Relaxed structures: P4/nmm WO3(001) on I-4 ZnGa2S4(100)

2 cells of WO3(001) on 1 of ZnGa2S4(100), with [100] along [010]; the film is strained by −0.4% and −2.5% in the plane and +2.3% along its normal. The learned potential PET-MAD placed the film on the substrate, for up to three pairs of terminations. DFT then relaxed up to 6 Å on each side of the interface, with the rest of the substrate held and the rest of the film rigid, and the same atoms of each slab alone.

The strained slab of P4/nmm WO3(001) alone (72 O and 24 W atoms), relaxed in r2SCAN+rVV10:
96
Lattice="5.2788 0 0 0 10.3367 0 0 0 38.4" pbc="T T F"
O 4.148 3.854 7.047
O 4.148 9.023 7.046
W 4.148 3.844 8.73
W 4.148 9.012 8.73
O 2.638 2.695 9.04
O 2.638 7.864 9.04
O 2.967 0.153 9.065
O 0.052 2.378 9.053
O 0.375 5.005 9.051
O 2.967 5.322 9.065
O 0.052 7.547 9.053
O 0.375 10.174 9.051
W 1.51 1.261 9.503
W 1.51 6.429 9.504
O 4.147 3.842 11.103
O 4.147 9.011 11.103
O 1.508 1.268 11.223
O 1.508 6.436 11.224
W 4.148 3.846 12.833
W 4.148 9.014 12.833
O 0.192 2.558 13.184
O 2.832 2.55 13.189
O 0.181 5.144 13.185
O 2.819 5.13 13.182
O 0.192 7.727 13.184
O 2.832 7.718 13.189
O 0.181 10.312 13.185
O 2.819 10.299 13.182
W 1.509 1.262 13.531
W 1.509 6.43 13.531
O 4.147 3.845 15.133
O 4.147 9.014 15.133
O 1.509 1.26 15.249
O 1.509 6.429 15.249
W 4.148 3.846 16.85
W 4.148 9.014 16.85
O 0.192 2.558 17.195
O 2.832 2.55 17.2
O 0.181 5.144 17.195
O 2.819 5.13 17.193
O 0.192 7.727 17.195
O 2.832 7.718 17.2
O 0.181 10.312 17.195
O 2.819 10.299 17.193
W 1.509 1.262 17.542
W 1.509 6.43 17.542
O 4.147 3.845 19.143
O 4.147 9.014 19.143
O 1.509 1.26 19.259
O 1.509 6.429 19.259
W 4.148 3.846 20.86
W 4.148 9.014 20.86
O 0.192 2.558 21.206
O 2.832 2.55 21.21
O 0.181 5.144 21.206
O 2.819 5.13 21.204
O 0.192 7.727 21.206
O 2.832 7.718 21.21
O 0.181 10.312 21.206
O 2.819 10.299 21.204
W 1.509 1.262 21.553
W 1.509 6.43 21.553
O 4.147 3.845 23.154
O 4.147 9.014 23.154
O 1.509 1.26 23.27
O 1.509 6.429 23.27
W 4.148 3.846 24.871
W 4.148 9.014 24.871
O 0.192 2.558 25.216
O 2.832 2.55 25.221
O 0.181 5.144 25.217
O 2.819 5.13 25.214
O 0.192 7.727 25.216
O 2.832 7.718 25.221
O 0.181 10.312 25.217
O 2.819 10.299 25.214
W 1.509 1.262 25.563
W 1.509 6.43 25.563
O 4.152 3.845 27.188
O 4.152 9.014 27.188
O 1.505 1.264 27.297
O 1.505 6.433 27.297
W 4.151 3.843 28.903
W 4.151 9.012 28.903
O 2.701 4.967 29.349
O 2.701 10.135 29.349
O 0.01 0.099 29.365
O 3.004 2.427 29.364
O 0.316 2.724 29.353
O 0.01 5.267 29.365
O 3.004 7.595 29.364
O 0.316 7.892 29.353
W 1.511 1.257 29.675
W 1.511 6.426 29.675
O 1.51 1.263 31.358
O 1.51 6.431 31.358
